Relaxed point defects in LuNbO4 (C2/c)

Each is one defect in a periodic cell, named by the atoms that it adds and removes. Nearby atoms may have rearranged, and its site needn't be the most stable one. Unless it was free, the lattice is the bulk crystal's, which may come from another functional.

W in place of one Nb atom (Lu10Nb9O40W, charge -1, atomic moments summing to 1.9 μB), relaxed in r2SCAN:
60
Lattice="7.1217 5.4164 3.7574 7.1217 -5.4164 3.7574 3.291 5.4164 -7.4856" pbc="T T T"
O 4.066 5.096 -6.409
O 5.728 3.109 -4.985
O 6.151 5.761 -4.824
Lu 7.777 4.035 -4.68
Nb 4.25 4.229 -4.685
O 2.797 3.105 -4.323
O 7.524 2.327 -3.123
O 11.02 7.733 -3.137
O 11.425 5.099 -2.925
Nb 6.061 1.196 -2.799
Lu 9.563 1.401 -2.797
W 9.563 6.505 -2.797
O 7.703 5.1 -2.668
O 4.587 2.31 -2.471
O 11.601 2.327 -2.469
O 8.106 7.733 -2.456
O 9.324 3.09 -1.237
O 6.253 0.336 -1.077
Lu 7.886 -1.43 -0.958
O 9.707 5.724 -1.008
Lu 4.357 4.029 -0.934
Lu 11.349 4.034 -0.914
Nb 14.877 4.228 -0.909
Nb 7.88 4.258 -0.92
O 2.461 0.337 -0.787
O 9.501 0.335 -0.797
O 5.981 5.755 -0.791
O 12.976 5.761 -0.769
O 6.41 3.112 -0.62
O 13.398 3.109 -0.61
O 4.125 2.31 0.607
O 11.146 2.32 0.644
O 4.547 -0.338 0.789
O 11.571 -0.339 0.809
O 8.015 5.071 0.837
O 15.06 5.096 0.815
Nb 2.652 1.196 0.934
Nb 9.682 1.179 0.94
Lu 6.179 1.389 0.934
Lu 13.23 1.412 0.951
Lu 9.655 6.805 0.958
O 7.819 -0.346 1.055
O 11.289 5.079 1.103
O 8.216 2.308 1.257
O 9.427 -2.304 2.511
O 5.917 3.106 2.457
O 12.949 3.1 2.512
O 9.855 0.339 2.683
Nb 7.957 -1.158 2.812
Nb 11.479 4.22 2.825
O 6.13 0.308 2.901
Lu 7.95 3.987 2.851
O 6.513 -2.326 3.128
O 10.009 3.101 3.139
O 14.74 2.308 4.394
Nb 13.273 1.178 4.709
Lu 9.727 1.411 4.7
O 11.386 -0.34 4.84
O 11.81 2.319 5.009
O 13.455 0.335 6.447

W in place of one Nb atom (Lu24Nb23O96W, charge +1), relaxed in r2SCAN:
144
Lattice="0.3237 -5.4164 11.2372 -7.0138 10.8328 -0.0117 -7.0138 -10.8328 -0.0117" pbc="T T T"
O -6.5 -3.158 0.631
O -9.901 2.308 0.603
O -2.896 2.326 0.629
O -6.387 7.729 0.609
O -6.058 -5.733 0.774
O -9.469 -0.364 0.781
O -2.471 -0.339 0.783
O -5.958 5.078 0.784
Lu -7.864 -9.442 0.92
W -7.863 -4.289 0.922
Lu -11.379 -4.043 0.909
Lu -4.347 -4.043 0.938
Nb -11.366 1.184 0.918
Nb -4.361 1.185 0.929
Lu -7.865 1.381 0.928
Nb -7.863 6.611 0.925
O -9.674 -5.734 1.07
O -6.26 -0.363 1.069
O -13.255 -0.339 1.063
O -9.769 5.078 1.068
O -5.817 -8.506 1.226
O -9.226 -3.158 1.216
O -2.326 -3.104 1.249
O -5.827 2.309 1.247
O -11.571 -2.324 2.448
O -8.084 -7.715 2.477
O -4.615 -2.331 2.463
O -8.098 3.096 2.479
O -7.648 -5.023 2.606
O -11.171 0.338 2.649
O -7.673 5.751 2.647
O -4.172 0.331 2.659
Lu -6.035 -6.826 2.802
Nb -9.579 -6.634 2.801
Lu -9.554 -1.364 2.819
Lu -2.555 -1.392 2.802
Nb -13.054 -1.205 2.782
Nb -6.057 -1.177 2.817
Lu -6.064 4.023 2.801
Nb -9.563 4.221 2.797
O -7.95 -10.495 2.934
O -11.436 -5.093 2.919
O -4.454 -5.087 2.94
O -7.946 0.349 2.955
O -4.016 -7.744 3.12
O -7.525 -2.296 3.136
O -0.504 -2.32 3.115
O -4.026 3.082 3.115
O -6.288 -8.515 4.349
O -9.792 -3.097 4.338
O -2.788 -3.098 4.35
O -6.288 2.326 4.363
O -5.86 -11.179 4.521
O -9.337 -5.753 4.493
O -2.36 -5.753 4.531
O -5.857 -0.326 4.544
Nb -11.262 -4.223 4.648
Nb -7.756 -9.644 4.66
Nb -4.253 -4.223 4.668
Lu -7.75 -4.002 4.687
Nb -7.755 1.204 4.685
Lu -11.266 1.388 4.673
Lu -4.248 1.385 4.685
Lu -7.758 6.808 4.667
O -6.157 -5.75 4.801
O -9.653 -0.334 4.822
O -2.631 -0.34 4.826
O -6.138 5.084 4.811
O -9.22 -8.508 4.967
O -12.724 -3.093 4.964
O -5.712 -3.09 4.992
O -9.227 2.325 4.991
O -4.489 -7.733 6.233
O -7.989 -2.315 6.229
O -0.974 -2.321 6.234
O -4.479 3.101 6.228
O -7.558 -10.49 6.393
O -11.059 -5.076 6.37
O -4.062 -5.076 6.395
O -7.565 0.341 6.408
Lu -5.952 -12.224 6.544
Lu -9.452 -6.801 6.527
Nb -5.951 -6.601 6.532
Nb -5.949 4.223 6.539
Lu -2.443 -6.804 6.555
Lu -5.943 -1.382 6.554
Nb -9.457 -1.189 6.553
Nb -2.434 -1.189 6.557
O -7.84 -5.069 6.681
O -11.361 0.34 6.7
O -4.325 0.341 6.704
O -7.843 5.754 6.687
O -7.414 -7.734 6.851
O -10.924 -2.317 6.852
O -3.901 -2.315 6.868
O -7.415 3.098 6.865
O -9.688 -8.505 8.089
O -13.195 -3.092 8.099
O -6.18 -3.09 8.101
O -9.696 2.322 8.111
O -5.759 -5.752 8.267
O -9.269 -0.333 8.279
O -2.23 -0.334 8.29
O -5.751 5.078 8.266
Nb -4.144 -9.64 8.436
Lu -7.653 -9.42 8.392
Nb -7.65 -4.211 8.409
Nb -0.633 -4.228 8.428
Lu -11.153 -4.033 8.396
Lu -4.141 -4.028 8.415
Nb -4.134 1.194 8.429
Lu -7.647 1.394 8.423
O -9.544 -5.744 8.54
O -6.068 -11.173 8.587
O -2.531 -5.761 8.576
O -6.03 -0.333 8.572
O -5.613 -8.515 8.747
O -9.117 -3.088 8.725
O -2.101 -3.1 8.744
O -5.6 2.319 8.746
O -7.879 -7.712 9.946
O -11.377 -2.336 9.968
O -4.375 -2.327 9.979
O -7.885 3.098 9.983
O -7.459 -5.066 10.137
O -3.97 -10.51 10.166
O -0.438 -5.079 10.156
O -3.934 0.328 10.157
Nb -5.823 -12.051 10.278
Lu -5.85 -6.781 10.268
Nb -9.345 -6.594 10.268
Nb -2.349 -6.621 10.301
Lu -9.34 -1.394 10.29
Lu -2.354 -1.41 10.289
Nb -5.841 -1.195 10.293
Lu -5.832 4.025 10.292
O -11.229 -5.085 10.424
O -4.235 -5.079 10.437
O -7.732 0.334 10.441
O -7.761 -10.435 10.476
O -7.319 -13.129 10.603
O -10.786 -7.748 10.621
O -3.833 -7.74 10.637
O -7.306 -2.32 10.61

W in place of one Nb atom (Lu24Nb23O96W, atomic moments summing to 0.9 μB), relaxed in r2SCAN:
144
Lattice="0.3237 -5.4164 11.2372 -7.0138 10.8328 -0.0117 -7.0138 -10.8328 -0.0117" pbc="T T T"
O -6.428 -3.153 0.581
O -9.904 2.32 0.602
O -2.89 2.325 0.617
O -6.391 7.738 0.61
O -6.017 -5.745 0.78
O -9.474 -0.34 0.775
O -2.465 -0.336 0.784
O -5.963 5.078 0.782
Lu -7.864 -9.437 0.922
W -7.863 -4.32 0.924
Lu -11.348 -4.022 0.916
Lu -4.377 -4.023 0.931
Nb -11.371 1.194 0.918
Nb -4.357 1.194 0.928
Lu -7.865 1.393 0.926
Nb -7.863 6.618 0.923
O -9.71 -5.744 1.066
O -13.262 -0.335 1.061
O -6.254 -0.339 1.074
O -9.764 5.078 1.065
O -5.823 -8.507 1.241
O -2.321 -3.094 1.247
O -5.824 2.319 1.245
O -9.298 -3.153 1.267
O -8.093 -7.722 2.48
O -11.596 -2.32 2.469
O -4.6 -2.32 2.478
O -8.098 3.102 2.477
O -11.176 0.338 2.642
O -7.673 5.758 2.649
O -7.665 -5.033 2.659
O -4.164 0.341 2.656
Lu -6.054 -6.806 2.803
Nb -9.568 -6.611 2.801
Lu -9.549 -1.404 2.779
Lu -2.553 -1.389 2.801
Nb -13.065 -1.195 2.784
Nb -6.057 -1.181 2.807
Lu -6.061 4.031 2.797
Nb -9.566 4.227 2.79
O -7.954 -10.489 2.937
O -11.444 -5.085 2.931
O -4.451 -5.079 2.946
O -7.949 0.349 2.943
O -4.018 -7.735 3.118
O -0.51 -2.316 3.122
O -4.019 3.097 3.115
O -7.517 -2.292 3.155
O -6.288 -8.514 4.348
O -9.796 -3.096 4.355
O -2.787 -3.095 4.357
O -6.29 2.326 4.354
O -5.863 -11.172 4.522
O -9.358 -5.752 4.517
O -2.36 -5.752 4.531
O -5.857 -0.327 4.537
Nb -7.758 -9.638 4.664
Nb -11.263 -4.222 4.658
Nb -4.251 -4.225 4.674
Lu -7.752 -4.01 4.683
Nb -7.755 1.196 4.672
Lu -11.261 1.388 4.66
Lu -4.251 1.392 4.677
Lu -7.76 6.809 4.667
O -6.146 -5.751 4.818
O -9.647 -0.339 4.811
O -2.636 -0.337 4.823
O -6.144 5.083 4.814
O -9.223 -8.508 4.974
O -12.731 -3.094 4.972
O -5.709 -3.092 5
O -9.223 2.322 4.985
O -4.483 -7.734 6.228
O -7.986 -2.314 6.234
O -0.975 -2.319 6.235
O -4.482 3.103 6.227
O -7.561 -10.492 6.39
O -11.069 -5.074 6.385
O -4.056 -5.076 6.404
O -7.564 0.342 6.4
Lu -5.95 -12.221 6.539
Lu -9.453 -6.799 6.537
Lu -2.443 -6.804 6.55
Nb -5.947 -6.604 6.547
Nb -9.456 -1.188 6.54
Nb -5.95 4.227 6.541
Lu -5.945 -1.382 6.551
Nb -2.44 -1.19 6.552
O -7.839 -5.073 6.691
O -11.351 0.341 6.682
O -4.331 0.343 6.697
O -7.843 5.758 6.686
O -7.416 -7.733 6.849
O -10.924 -2.315 6.854
O -3.905 -2.316 6.872
O -7.415 3.101 6.862
O -9.692 -8.509 8.084
O -13.196 -3.092 8.092
O -6.179 -3.093 8.104
O -9.69 2.322 8.099
O -5.758 -5.757 8.277
O -9.265 -0.333 8.269
O -2.24 -0.335 8.279
O -5.755 5.08 8.27
Nb -4.142 -9.64 8.422
Lu -7.65 -9.427 8.401
Nb -7.648 -4.217 8.418
Nb -0.634 -4.224 8.427
Lu -11.154 -4.024 8.406
Lu -4.144 -4.03 8.426
Nb -4.138 1.193 8.425
Lu -7.647 1.394 8.418
O -9.548 -5.744 8.549
O -6.045 -11.172 8.564
O -2.526 -5.755 8.572
O -6.03 -0.333 8.569
O -5.607 -8.514 8.73
O -9.115 -3.091 8.733
O -2.101 -3.098 8.745
O -5.604 2.322 8.739
O -7.886 -7.709 9.93
O -11.385 -2.32 9.968
O -4.37 -2.319 9.98
O -7.88 3.101 9.974
O -7.455 -5.068 10.145
O -3.961 -10.501 10.151
O -0.437 -5.072 10.155
O -3.937 0.336 10.151
Nb -5.834 -12.027 10.282
Lu -5.855 -6.822 10.308
Nb -9.346 -6.597 10.279
Nb -2.339 -6.611 10.298
Lu -9.342 -1.385 10.286
Lu -2.332 -1.39 10.292
Nb -5.837 -1.191 10.296
Lu -5.835 4.028 10.293
O -7.738 -10.448 10.425
O -11.24 -5.075 10.427
O -4.229 -5.08 10.443
O -7.732 0.342 10.435
O -7.31 -13.137 10.603
O -10.803 -7.737 10.607
O -3.807 -7.737 10.616
O -7.306 -2.314 10.609

One Nb vacancy (Lu10Nb9O40, charge -5), relaxed in r2SCAN:
59
Lattice="7.1217 5.4164 3.7574 7.1217 -5.4164 3.7574 3.291 5.4164 -7.4856" pbc="T T T"
O 4.15 5.225 -6.44
Nb 4.148 4.011 -4.917
O 6.234 5.866 -4.869
O 5.832 3.162 -4.751
Lu 7.864 4.103 -4.648
O 2.652 3.04 -4.301
O 7.572 2.365 -3.092
O 4.316 4.941 -3.055
O 11.632 5.074 -2.886
Nb 6.072 1.29 -2.801
Lu 9.563 1.405 -2.796
O 7.914 8.107 -2.813
O 11.215 8.11 -2.776
O 7.493 5.074 -2.704
O 11.554 2.365 -2.495
O 4.518 2.267 -2.41
O 9.305 3.052 -1.274
O 6.222 0.358 -1.069
Lu 7.83 -1.449 -0.996
Nb 7.968 4.37 -1.003
O 9.508 0.249 -0.908
Lu 4.357 4.021 -0.931
Lu 11.263 4.102 -0.941
O 9.571 5.58 -0.864
O 2.495 0.358 -0.793
O 13.296 3.162 -0.838
Nb 14.981 4.009 -0.673
O 12.89 5.867 -0.722
O 6.476 3.146 -0.608
O 11.155 2.24 0.545
O 4.196 2.266 0.551
O 4.576 -0.357 0.799
O 14.977 5.224 0.847
Nb 9.761 1.004 0.894
Nb 2.64 1.29 0.939
Lu 6.28 1.39 0.945
Lu 13.264 1.457 0.883
O 7.834 5.048 0.894
Lu 9.555 6.806 0.95
O 8.003 -0.369 1
O 11.262 5.062 1.097
O 8.353 2.231 1.314
O 6.064 3.039 2.44
O 9.359 -2.271 2.505
O 12.895 3.112 2.479
O 9.966 0.383 2.733
O 6.265 0.163 2.759
Nb 11.479 4.277 2.826
Nb 7.868 -1.046 2.898
O 12.99 0.384 2.922
Lu 8.009 3.968 2.888
O 6.531 -2.364 3.17
O 10.064 3.111 3.172
O 14.604 2.232 4.34
Nb 13.196 1.004 4.759
Lu 9.692 1.457 4.771
O 11.52 -0.477 4.952
O 11.801 2.238 5.111
O 13.452 0.247 6.56

One Nb vacancy (Lu10Nb9O40, charge -4, atomic moments summing to 0.9 μB), loosely relaxed in r2SCAN:
59
Lattice="7.1217 5.4164 3.7574 7.1217 -5.4164 3.7574 3.291 5.4164 -7.4856" pbc="T T T"
O 4.131 5.179 -6.436
O 5.816 3.183 -4.889
O 6.229 5.863 -4.87
Nb 4.165 4.088 -4.827
Lu 7.865 4.097 -4.659
O 2.69 3.053 -4.312
O 7.547 2.342 -3.135
O 4.379 4.975 -3.05
O 11.649 5.047 -2.889
Nb 6.072 1.255 -2.783
Lu 9.563 1.4 -2.796
O 7.951 8.05 -2.76
O 11.178 8.052 -2.829
O 7.476 5.046 -2.701
O 11.578 2.342 -2.453
O 4.543 2.292 -2.445
O 9.294 3.035 -1.274
O 6.242 0.342 -1.056
Lu 7.85 -1.433 -0.97
Nb 7.965 4.358 -1
O 9.527 0.272 -0.882
Lu 4.357 4.008 -0.931
Lu 11.263 4.096 -0.931
O 9.578 5.562 -0.865
O 2.474 0.342 -0.806
Nb 14.964 4.086 -0.763
O 13.313 3.182 -0.701
O 12.895 5.864 -0.721
O 6.465 3.14 -0.602
O 4.171 2.292 0.585
O 11.142 2.259 0.576
O 4.559 -0.345 0.781
O 14.995 5.178 0.845
Nb 9.718 1.06 0.914
Nb 2.64 1.255 0.921
Lu 13.238 1.42 0.897
O 7.833 5.064 0.887
Lu 9.586 6.8 0.939
O 8.003 -0.352 1.008
Lu 6.249 1.385 0.957
O 11.278 5.072 1.114
O 8.312 2.262 1.314
O 9.37 -2.277 2.499
O 6.027 3.052 2.451
O 12.919 3.105 2.478
O 9.973 0.381 2.712
O 6.258 0.146 2.76
Nb 11.48 4.247 2.826
Nb 7.871 -1.057 2.895
O 12.983 0.382 2.941
Lu 7.988 3.983 2.866
O 6.543 -2.381 3.171
O 10.04 3.104 3.174
O 14.646 2.262 4.339
Nb 13.239 1.06 4.739
Lu 9.718 1.421 4.756
O 11.458 -0.443 4.946
O 11.816 2.257 5.08
O 13.433 0.27 6.535

One interstitial O atom (Lu10Nb10O41, charge -3, atomic moments summing to 0.9 μB), loosely relaxed in r2SCAN:
61
Lattice="7.1217 5.4164 3.7574 7.1217 -5.4164 3.7574 3.291 5.4164 -7.4856" pbc="T T T"
O 4.018 5.115 -6.398
O 5.672 3.083 -4.892
O 6.113 5.737 -4.847
Lu 7.741 4.046 -4.709
Nb 4.261 4.292 -4.659
O 2.847 3.101 -4.309
O 7.526 2.318 -3.137
O 10.964 7.701 -3.098
O 4.48 5.041 -2.867
O 11.32 5.054 -2.938
Nb 6.097 1.172 -2.811
Nb 9.532 6.552 -2.811
Lu 9.583 1.417 -2.741
O 7.652 5.088 -2.678
O 11.65 2.366 -2.6
O 8.125 7.738 -2.479
O 4.6 2.22 -2.4
O 9.29 3.156 -1.325
O 6.414 0.425 -1.092
Lu 11.364 4.012 -0.956
O 9.718 5.748 -1.032
Lu 7.962 -1.352 -0.906
Lu 4.351 4 -0.906
Nb 7.849 4.287 -0.916
Nb 14.885 4.255 -0.932
O 9.502 0.324 -0.761
O 2.383 0.41 -0.812
O 6.106 5.721 -0.754
O 12.976 5.734 -0.791
O 6.421 3.115 -0.569
O 13.457 3.106 -0.63
O 11.21 2.137 0.073
O 4.161 2.301 0.623
O 4.614 -0.356 0.732
O 8.071 5.08 0.846
O 15.097 5.083 0.797
Nb 2.677 1.181 0.898
Lu 6.224 1.372 0.923
Lu 13.062 1.469 1.049
Lu 9.691 6.773 0.959
O 7.728 -0.374 1.101
Nb 9.804 1.191 1.058
O 11.243 4.885 1.16
O 8.273 2.309 1.389
O 9.476 -2.388 2.484
O 11.141 1.927 2.471
O 5.922 3.118 2.46
O 13.152 3.2 2.504
Nb 8.006 -1.246 2.794
O 9.68 0.093 2.758
Lu 7.915 4.061 2.842
O 6.008 0.359 2.921
Nb 11.429 3.965 2.865
O 6.466 -2.315 3.142
O 9.766 3.427 3.658
O 14.822 2.33 4.419
Lu 9.813 1.427 4.563
Nb 13.315 1.217 4.719
O 11.413 -0.306 4.817
O 11.815 2.362 5.041
O 13.458 0.374 6.46

One interstitial Lu atom (Lu11Nb10O40, charge +3), loosely relaxed in r2SCAN:
61
Lattice="7.1217 5.4164 3.7574 7.1217 -5.4164 3.7574 3.291 5.4164 -7.4856" pbc="T T T"
O 4.162 5.055 -6.364
O 5.723 3.021 -4.932
O 6.181 5.66 -4.851
Lu 7.78 3.936 -4.724
Nb 4.298 4.232 -4.597
O 2.835 3.107 -4.383
O 7.583 2.294 -3.144
O 10.982 7.697 -3.142
O 11.386 5.008 -2.967
Lu 6.28 6.754 -3.035
Nb 6.105 1.18 -2.858
Lu 9.56 1.354 -2.812
O 4.556 5.07 -2.847
Nb 9.563 6.51 -2.814
O 7.738 5.009 -2.663
O 4.626 2.296 -2.511
O 11.54 2.294 -2.488
O 8.144 7.698 -2.484
O 6.193 0.377 -1.091
O 9.74 5.671 -1.073
Lu 7.863 -1.405 -1.024
O 9.283 2.955 -1.034
Lu 4.357 3.839 -0.951
Nb 14.828 4.233 -1.03
O 9.459 0.256 -0.906
Lu 11.344 3.935 -0.907
Nb 7.869 4.262 -0.865
O 2.517 0.373 -0.81
O 12.945 5.66 -0.78
O 13.403 3.019 -0.702
O 6.174 5.896 -0.7
O 6.402 3.147 -0.622
O 4.083 2.289 0.603
Nb 9.398 1.276 0.701
O 11.124 2.16 0.71
O 14.962 5.056 0.736
O 4.573 -0.288 0.839
O 8.044 5.161 0.873
Lu 9.742 6.834 0.883
O 7.788 -0.253 0.984
Nb 2.602 1.178 0.955
Lu 6.091 1.418 0.974
O 11.264 5.132 1.016
O 8.072 2.433 1.256
O 12.849 3.184 2.433
O 9.432 -2.268 2.475
O 5.877 3.107 2.482
O 9.661 0.483 2.559
Nb 7.962 -1.156 2.721
Lu 11.481 1.521 2.801
Nb 11.478 4.507 2.806
O 6.55 -2.462 2.889
O 6.093 0.257 2.93
Lu 7.973 4.008 2.881
O 10.11 3.181 3.181
O 14.882 2.434 4.358
O 11.277 -0.352 4.704
Lu 9.556 1.337 4.888
Nb 13.561 1.274 4.914
O 11.831 2.152 4.9
O 13.499 0.256 6.523

One interstitial Lu atom (Lu11Nb10O40, charge +2, atomic moments summing to 0.9 μB), loosely relaxed in r2SCAN:
61
Lattice="7.1217 5.4164 3.7574 7.1217 -5.4164 3.7574 3.291 5.4164 -7.4856" pbc="T T T"
O 4.159 5.055 -6.387
O 5.695 3.033 -4.92
O 6.159 5.661 -4.842
Lu 7.775 3.932 -4.731
Nb 4.268 4.257 -4.602
O 2.834 3.094 -4.375
O 10.974 7.705 -3.151
O 7.572 2.29 -3.148
Lu 6.279 6.776 -3.028
Nb 6.095 1.179 -2.856
O 11.376 5.011 -2.948
Lu 9.561 1.351 -2.813
Nb 9.562 6.507 -2.814
O 7.747 5.012 -2.68
O 4.616 2.291 -2.498
O 11.551 2.29 -2.483
O 8.151 7.705 -2.477
O 6.201 0.379 -1.092
O 9.288 2.968 -1.078
O 9.737 5.679 -1.066
Lu 7.864 -1.408 -1.003
Lu 4.354 3.841 -0.951
Nb 14.858 4.257 -1.026
O 9.507 0.237 -0.9
Lu 11.351 3.931 -0.899
Nb 7.878 4.258 -0.879
O 2.514 0.378 -0.809
O 12.967 5.661 -0.788
O 6.187 5.872 -0.752
O 13.432 3.031 -0.715
O 6.406 3.142 -0.621
O 4.095 2.288 0.595
Nb 9.444 1.25 0.738
O 11.166 2.199 0.684
O 4.564 -0.28 0.841
O 14.966 5.055 0.757
O 11.623 -0.324 0.917
O 8.062 5.135 0.866
Lu 9.714 6.829 0.894
O 7.769 -0.282 0.99
Nb 2.615 1.179 0.955
Lu 6.12 1.414 0.965
O 11.273 5.139 1.015
O 8.1 2.412 1.281
O 12.861 3.183 2.438
O 9.426 -2.276 2.475
O 5.879 3.096 2.474
O 9.643 0.453 2.611
Nb 7.955 -1.157 2.736
Lu 11.475 1.52 2.802
Nb 11.478 4.5 2.807
O 6.545 -2.449 2.931
O 6.097 0.263 2.924
Lu 7.972 4.009 2.86
O 10.096 3.184 3.173
O 14.853 2.409 4.335
O 11.335 -0.326 4.698
Nb 13.51 1.249 4.876
Lu 9.557 1.358 4.881
O 11.79 2.197 4.924
O 13.452 0.24 6.514

One interstitial Nb atom (Lu10Nb11O40, charge +5), loosely relaxed in r2SCAN:
61
Lattice="7.1217 5.4164 3.7574 7.1217 -5.4164 3.7574 3.291 5.4164 -7.4856" pbc="T T T"
O 4.167 5.069 -6.387
O 6.119 5.589 -4.861
O 5.755 2.88 -4.784
Lu 7.752 3.986 -4.692
Nb 4.263 4.119 -4.713
O 11.103 7.734 -3.082
O 7.637 2.381 -3.013
O 11.503 4.991 -2.992
Lu 6.217 6.646 -3.045
Nb 6.095 1.332 -2.94
Lu 9.569 1.321 -2.815
Nb 9.565 6.666 -2.808
O 11.504 2.366 -2.606
O 7.621 4.997 -2.617
O 8.027 7.743 -2.542
O 4.582 2.333 -2.45
O 9.712 5.663 -1.167
O 6.173 0.538 -1.098
Lu 7.837 -1.387 -0.995
Nb 4.368 -0.416 -0.951
O 9.393 2.871 -0.963
O 9.399 0.225 -0.935
Lu 4.354 4.031 -0.94
Lu 11.374 3.971 -0.928
Nb 14.859 4.114 -0.901
Nb 7.961 4.151 -0.925
O 2.55 0.544 -0.787
O 13.368 2.883 -0.808
O 9.873 8.435 -0.757
O 12.977 5.592 -0.728
O 6.4 3.245 -0.544
O 4.128 2.362 0.588
O 11.406 -0.378 0.723
Nb 9.508 1.158 0.695
O 11.225 2.197 0.809
O 14.956 5.082 0.763
O 7.927 5.174 0.764
Lu 9.655 6.898 0.833
O 4.63 -0.175 0.932
O 11.155 5.199 0.945
Lu 6.177 1.485 1.036
O 7.908 -0.243 1.098
Nb 2.638 1.316 1.053
O 8.242 2.367 1.318
O 9.435 -2.168 2.406
O 12.785 3.448 2.451
O 5.968 3.027 2.62
O 10.052 0.683 2.691
O 6.447 -2.536 2.825
Nb 7.88 -1.26 2.794
Nb 11.46 2.076 2.816
O 12.885 0.682 2.949
Lu 8 4.032 2.854
O 6.124 0.249 3.034
O 10.169 3.457 3.194
O 14.72 2.368 4.301
O 11.725 2.2 4.83
O 11.506 -0.376 4.915
Lu 9.616 1.222 4.938
Nb 13.447 1.172 4.922
O 13.56 0.231 6.547

One interstitial Nb atom (Lu10Nb11O40, charge +4, atomic moments summing to 0.9 μB), loosely relaxed in r2SCAN:
61
Lattice="7.1217 5.4164 3.7574 7.1217 -5.4164 3.7574 3.291 5.4164 -7.4856" pbc="T T T"
O 4.167 5.065 -6.392
O 6.125 5.629 -4.866
O 5.736 2.948 -4.839
Lu 7.745 3.988 -4.707
Nb 4.252 4.169 -4.685
O 2.765 3.044 -4.468
O 7.605 2.365 -3.079
Lu 6.242 6.714 -3.066
O 11.088 7.731 -3.098
Nb 6.07 1.317 -2.907
O 11.429 5.013 -2.936
Lu 9.56 1.347 -2.776
Nb 9.582 6.639 -2.803
O 7.643 5.039 -2.653
O 11.527 2.357 -2.567
O 4.585 2.383 -2.483
O 8.072 7.758 -2.543
O 6.176 0.507 -1.095
O 9.359 2.978 -1.096
O 9.7 5.707 -1.113
Lu 7.849 -1.391 -0.981
O 9.461 0.224 -0.896
Lu 4.352 3.996 -0.918
Lu 11.366 3.978 -0.901
Nb 7.945 4.202 -0.939
Nb 14.884 4.153 -0.891
O 2.552 0.471 -0.793
O 13.395 2.953 -0.778
O 12.995 5.625 -0.732
O 6.406 3.223 -0.574
O 4.121 2.36 0.594
O 11.202 2.24 0.714
O 11.454 -0.339 0.782
Nb 9.516 1.077 0.814
O 14.983 5.091 0.792
O 7.921 5.161 0.782
O 4.616 -0.161 0.907
Lu 9.658 6.894 0.869
Nb 2.636 1.284 1.002
Lu 6.18 1.495 1.008
O 11.222 5.256 0.979
O 7.849 -0.284 1.082
O 8.266 2.36 1.304
O 9.411 -2.209 2.441
O 12.8 3.37 2.468
O 5.98 3.06 2.578
Nb 11.403 1.921 2.708
Nb 7.884 -1.231 2.822
O 9.923 0.505 2.773
Lu 8.006 4.039 2.841
Nb 11.524 4.841 2.816
O 6.458 -2.491 2.858
O 12.89 0.625 2.932
O 6.124 0.276 3.003
O 10.165 3.363 3.154
O 14.722 2.348 4.293
O 11.739 2.212 4.815
O 11.522 -0.36 4.911
Nb 13.412 1.193 4.913
Lu 9.635 1.263 4.929
O 13.56 0.274 6.555

O in place of one Lu atom (Lu9Nb10O41, charge +1), loosely relaxed in r2SCAN:
60
Lattice="7.1217 5.4164 3.7574 7.1217 -5.4164 3.7574 3.291 5.4164 -7.4856" pbc="T T T"
O 4.164 5.135 -6.397
O 5.701 3.134 -4.96
O 6.086 5.865 -4.843
Lu 7.605 4.203 -4.746
Nb 4.213 4.292 -4.695
O 2.804 3.054 -4.388
O 9.113 2.081 -3.418
O 7.757 2.305 -3.324
O 11.009 7.787 -3.086
O 11.379 5.183 -2.947
Nb 6.034 0.962 -2.766
O 11.698 2.611 -2.813
Nb 9.559 6.632 -2.782
O 7.629 4.982 -2.64
O 4.751 2.287 -2.522
O 8.066 7.715 -2.425
O 9.724 5.703 -1.055
O 6.238 0.263 -0.992
O 9.342 3.055 -1.03
Lu 4.479 4.004 -0.959
Lu 11.356 3.977 -0.999
Lu 7.876 -1.413 -0.884
O 2.507 0.337 -0.856
Nb 7.921 4.213 -0.882
Nb 14.835 4.259 -0.947
O 5.989 5.746 -0.796
O 12.981 5.746 -0.824
O 13.393 3.084 -0.653
O 9.417 0.225 -0.618
O 6.472 3.028 -0.643
O 4.124 2.297 0.577
O 11.184 2.373 0.681
O 4.496 -0.33 0.772
O 11.583 -0.305 0.818
O 14.86 5.039 0.818
Nb 9.691 1.248 0.911
Nb 2.563 1.251 0.872
O 8.013 5.093 0.86
Lu 9.726 6.794 0.907
Lu 6.131 1.39 0.985
Lu 13.175 1.404 0.952
O 11.457 5.1 1.074
O 7.551 -0.525 1.255
O 8.164 2.243 1.362
O 9.611 -2.305 2.353
O 5.912 3.13 2.518
O 12.94 3.042 2.617
O 9.742 0.254 2.661
Nb 11.483 4.199 2.846
Nb 8.211 -1.214 2.874
Lu 7.951 4.064 2.886
O 5.932 0.415 3.004
O 10.013 3.073 3.141
O 6.271 -2.305 3.285
O 14.77 2.296 4.512
Nb 13.273 1.18 4.669
Lu 9.755 1.426 4.704
O 11.351 -0.318 4.784
O 11.834 2.355 5.077
O 13.381 0.294 6.398
